Relaxed structures from a DFT study of Al(CH3)I adsorbed on Al/Sc-terminated Al3Sc(111)

They can include metastable forms and reference structures, such as a clean host or a free molecule. Learned potentials proposed many of the starting structures, and made any amorphous part.

A slab (Al49CH3ISc16), relaxed in rev-vdW-DF2 with the first 32 atoms held:
70
Lattice="11.5808 0 0 -5.7904 10.0292 0 0 0 25" pbc="T T F"
Sc 0 0 6
Al 2.895 0 6
Sc 5.79 0 6
Al 8.686 0 6
Al -1.448 2.507 6
Al 1.448 2.507 6
Al 4.343 2.507 6
Al 7.238 2.507 6
Sc -2.895 5.015 6
Al 0 5.015 6
Sc 2.895 5.015 6
Al 5.79 5.015 6
Al -4.343 7.522 6
Al -1.448 7.522 6
Al 1.448 7.522 6
Al 4.343 7.522 6
Al 1.448 0.836 8.364
Al 4.343 0.836 8.364
Al 7.238 0.836 8.364
Al 10.133 0.836 8.364
Sc 0 3.343 8.364
Al 2.895 3.343 8.364
Sc 5.79 3.343 8.364
Al 8.686 3.343 8.364
Al -1.448 5.85 8.364
Al 1.448 5.85 8.364
Al 4.343 5.85 8.364
Al 7.238 5.85 8.364
Sc -2.895 8.358 8.364
Al 0 8.358 8.364
Sc 2.895 8.358 8.364
Al 5.79 8.358 8.364
Sc 2.89 1.678 10.721
Sc 8.682 1.678 10.719
Sc 0.003 6.686 10.716
Sc 5.782 6.69 10.715
Al -0.006 1.716 10.77
Al 5.788 1.713 10.767
Al -1.45 4.18 10.774
Al 1.416 4.163 10.767
Al 4.364 4.167 10.761
Al 7.227 4.177 10.778
Al -2.898 6.723 10.81
Al 2.894 6.724 10.769
Al -4.324 9.194 10.756
Al -1.474 9.193 10.757
Al 1.471 9.184 10.759
Al 4.309 9.182 10.764
Sc 5.791 0.001 13.057
Sc 11.578 0 13.062
Sc 2.892 5.01 13.057
Al -1.397 2.5 13.187
Al 7.185 2.494 13.194
Sc -2.898 5.031 13.212
Al 0.036 4.956 13.173
Al 5.744 4.962 13.172
Al -1.326 7.514 13.188
Al 4.302 7.54 13.239
Al 7.124 7.519 13.176
Al 1.49 7.552 13.226
Al -2.902 9.986 13.201
Al 1.439 2.508 13.27
Al 4.353 2.515 13.256
Al 2.888 10.017 13.261
Al -2.903 7.177 15.289
I 8.693 4.608 16.17
H -2.902 9.374 16.634
C -2.9 8.306 16.896
H -3.788 8.092 17.51
H -2.008 8.094 17.505

A slab (Al49CH3ISc16), relaxed in rev-vdW-DF2 with the first 32 atoms held:
70
Lattice="11.5808 0 0 -5.7904 10.0292 0 0 0 25" pbc="T T F"
Sc 0 0 6
Al 2.895 0 6
Sc 5.79 0 6
Al 8.686 0 6
Al -1.448 2.507 6
Al 1.448 2.507 6
Al 4.343 2.507 6
Al 7.238 2.507 6
Sc -2.895 5.015 6
Al 0 5.015 6
Sc 2.895 5.015 6
Al 5.79 5.015 6
Al -4.343 7.522 6
Al -1.448 7.522 6
Al 1.448 7.522 6
Al 4.343 7.522 6
Al 1.448 0.836 8.364
Al 4.343 0.836 8.364
Al 7.238 0.836 8.364
Al 10.133 0.836 8.364
Sc 0 3.343 8.364
Al 2.895 3.343 8.364
Sc 5.79 3.343 8.364
Al 8.686 3.343 8.364
Al -1.448 5.85 8.364
Al 1.448 5.85 8.364
Al 4.343 5.85 8.364
Al 7.238 5.85 8.364
Sc -2.895 8.358 8.364
Al 0 8.358 8.364
Sc 2.895 8.358 8.364
Al 5.79 8.358 8.364
Sc 2.898 1.668 10.711
Sc 8.678 1.676 10.708
Sc -0.001 6.687 10.718
Sc 5.795 6.685 10.711
Al 1.469 9.197 10.749
Al -0.002 1.705 10.766
Al 5.786 1.709 10.772
Al -1.44 4.159 10.75
Al 1.433 4.169 10.799
Al 4.338 4.182 10.795
Al 7.204 4.164 10.772
Al -2.895 6.717 10.769
Al 2.896 6.704 10.799
Al -4.311 9.175 10.762
Al -1.474 9.178 10.769
Al 4.313 9.179 10.766
Sc -5.78 10.024 13.05
Sc -2.891 5.01 13.066
Sc 0.006 10.028 13.066
Al 8.697 -0.001 13.235
Al -1.441 2.498 13.235
Al 1.418 2.457 13.196
Al 4.395 2.501 13.19
Al -0.043 4.911 13.153
Sc 2.879 5.024 13.248
Al 5.822 4.972 13.19
Al -1.45 7.523 13.209
Al 1.516 7.612 13.15
Al 4.372 7.573 13.196
Al 7.23 2.512 13.272
Al -4.314 7.537 13.259
Al -2.893 9.997 13.259
Al 0.965 6.132 15.298
I 3.178 4.851 16.201
H -0.947 7.253 16.608
C -0.027 6.72 16.89
H -0.299 5.852 17.51
H 0.597 7.391 17.498

A slab (Al49CH3ISc16), relaxed in rev-vdW-DF2 with the first 32 atoms held:
70
Lattice="11.5808 0 0 -5.7904 10.0292 0 0 0 25" pbc="T T F"
Sc 0 0 6
Al 2.895 0 6
Sc 5.79 0 6
Al 8.686 0 6
Al -1.448 2.507 6
Al 1.448 2.507 6
Al 4.343 2.507 6
Al 7.238 2.507 6
Sc -2.895 5.015 6
Al 0 5.015 6
Sc 2.895 5.015 6
Al 5.79 5.015 6
Al -4.343 7.522 6
Al -1.448 7.522 6
Al 1.448 7.522 6
Al 4.343 7.522 6
Al 1.448 0.836 8.364
Al 4.343 0.836 8.364
Al 7.238 0.836 8.364
Al 10.133 0.836 8.364
Sc 0 3.343 8.364
Al 2.895 3.343 8.364
Sc 5.79 3.343 8.364
Al 8.686 3.343 8.364
Al -1.448 5.85 8.364
Al 1.448 5.85 8.364
Al 4.343 5.85 8.364
Al 7.238 5.85 8.364
Sc -2.895 8.358 8.364
Al 0 8.358 8.364
Sc 2.895 8.358 8.364
Al 5.79 8.358 8.364
Sc 2.898 1.668 10.71
Sc 8.678 1.676 10.708
Al -1.44 4.159 10.75
Sc -0.001 6.687 10.718
Sc 5.795 6.685 10.711
Al -0.002 1.705 10.766
Al 5.786 1.708 10.773
Al 1.433 4.169 10.799
Al 4.338 4.182 10.796
Al 7.204 4.164 10.772
Al -2.895 6.717 10.769
Al 2.897 6.704 10.799
Al -4.311 9.175 10.762
Al -1.474 9.178 10.769
Al 1.469 9.197 10.75
Al 4.313 9.179 10.766
Sc -5.78 10.023 13.05
Sc -2.89 5.01 13.066
Sc 0.007 10.027 13.067
Al -1.441 2.498 13.234
Al 1.419 2.457 13.196
Al 4.395 2.501 13.19
Al -0.043 4.911 13.152
Sc 2.88 5.023 13.248
Al 5.822 4.972 13.19
Al -1.449 7.523 13.21
Al 1.516 7.611 13.153
Al 4.372 7.573 13.195
Al 2.907 10.028 13.234
Al 7.23 2.512 13.272
Al -4.313 7.536 13.259
Al -2.893 9.997 13.259
Al 0.967 6.127 15.298
I 3.181 4.849 16.202
H -0.952 7.231 16.617
C -0.033 6.693 16.893
H -0.307 5.815 17.497
H 0.589 7.354 17.516

A slab (Al49CH3ISc16), relaxed in rev-vdW-DF2 with the first 32 atoms held:
70
Lattice="11.5808 0 0 -5.7904 10.0292 0 0 0 25" pbc="T T F"
Sc 0 0 6
Al 2.895 0 6
Sc 5.79 0 6
Al 8.686 0 6
Al -1.448 2.507 6
Al 1.448 2.507 6
Al 4.343 2.507 6
Al 7.238 2.507 6
Sc -2.895 5.015 6
Al 0 5.015 6
Sc 2.895 5.015 6
Al 5.79 5.015 6
Al -4.343 7.522 6
Al -1.448 7.522 6
Al 1.448 7.522 6
Al 4.343 7.522 6
Al 1.448 0.836 8.364
Al 4.343 0.836 8.364
Al 7.238 0.836 8.364
Al 10.133 0.836 8.364
Sc 0 3.343 8.364
Al 2.895 3.343 8.364
Sc 5.79 3.343 8.364
Al 8.686 3.343 8.364
Al -1.448 5.85 8.364
Al 1.448 5.85 8.364
Al 4.343 5.85 8.364
Al 7.238 5.85 8.364
Sc -2.895 8.358 8.364
Al 0 8.358 8.364
Sc 2.895 8.358 8.364
Al 5.79 8.358 8.364
Sc 2.891 1.678 10.719
Sc 8.68 1.678 10.721
Sc -0.008 6.69 10.715
Sc 5.793 6.686 10.716
Al -0.002 1.713 10.766
Al 5.784 1.716 10.77
Al -1.427 4.167 10.761
Al 1.437 4.177 10.778
Al 4.34 4.18 10.774
Al 7.206 4.163 10.767
Al -2.897 6.724 10.769
Al 2.893 6.723 10.81
Al -4.319 9.184 10.759
Al -1.481 9.181 10.764
Al 1.466 9.194 10.756
Al 4.316 9.193 10.757
Sc 0 0.002 13.057
Sc 5.788 0.001 13.062
Sc 8.682 5.01 13.057
Al 1.394 2.494 13.194
Al 4.393 2.5 13.186
Al -0.046 4.962 13.173
Sc 2.892 5.031 13.212
Al 5.826 4.956 13.174
Al -1.488 7.54 13.239
Al 1.333 7.519 13.177
Al 4.465 7.514 13.188
Al -4.3 7.552 13.226
Al 2.889 9.984 13.201
Al -1.438 2.514 13.256
Al 7.229 2.508 13.27
Al -2.902 10.017 13.261
Al 2.888 7.177 15.288
I 2.903 4.607 16.169
H 2.882 9.374 16.632
C 2.895 8.306 16.895
H 2.013 8.087 17.517
H 3.794 8.103 17.496

A slab (Al49CH3ISc16), relaxed in rev-vdW-DF2 with the first 32 atoms held:
70
Lattice="11.5808 0 0 -5.7904 10.0292 0 0 0 25" pbc="T T F"
Sc 0 0 6
Al 2.895 0 6
Sc 5.79 0 6
Al 8.686 0 6
Al -1.448 2.507 6
Al 1.448 2.507 6
Al 4.343 2.507 6
Al 7.238 2.507 6
Sc -2.895 5.015 6
Al 0 5.015 6
Sc 2.895 5.015 6
Al 5.79 5.015 6
Al -4.343 7.522 6
Al -1.448 7.522 6
Al 1.448 7.522 6
Al 4.343 7.522 6
Al 1.448 0.836 8.364
Al 4.343 0.836 8.364
Al 7.238 0.836 8.364
Al 10.133 0.836 8.364
Sc 0 3.343 8.364
Al 2.895 3.343 8.364
Sc 5.79 3.343 8.364
Al 8.686 3.343 8.364
Al -1.448 5.85 8.364
Al 1.448 5.85 8.364
Al 4.343 5.85 8.364
Al 7.238 5.85 8.364
Sc -2.895 8.358 8.364
Al 0 8.358 8.364
Sc 2.895 8.358 8.364
Al 5.79 8.358 8.364
Sc 2.889 1.665 10.714
Sc 8.693 1.668 10.725
Al 4.318 4.162 10.732
Al 7.239 4.159 10.733
Sc -0.005 6.691 10.707
Al 4.33 9.199 10.744
Al -0.002 1.721 10.768
Al 5.792 1.71 10.773
Al -1.431 4.173 10.772
Al 1.427 4.176 10.803
Al -2.9 6.732 10.788
Al 2.884 6.706 10.777
Sc 5.784 6.679 10.766
Al -4.327 9.195 10.753
Al -1.475 9.182 10.763
Al 1.481 9.179 10.769
Al 5.834 4.829 12.999
Sc 0.007 10.023 13.049
Sc 0.01 0.035 13.056
Sc 8.67 5.024 13.072
Al 4.341 7.635 13.133
Al 4.364 2.478 13.214
Sc 2.952 5.036 13.165
Al -1.434 7.541 13.242
Al 1.45 7.549 13.212
Al -2.885 10.018 13.239
Al -1.411 2.546 13.258
Al 1.447 2.534 13.258
Al 7.259 2.456 13.3
Al 0.016 5.006 13.253
Al -4.305 7.615 13.259
Al 2.9 10.005 13.275
Al 6.867 5.879 15.294
I 4.179 5.846 15.874
H -2.702 5.352 16.812
C 7.804 5.521 16.987
H 7.388 4.634 17.487
H 7.706 6.381 17.669
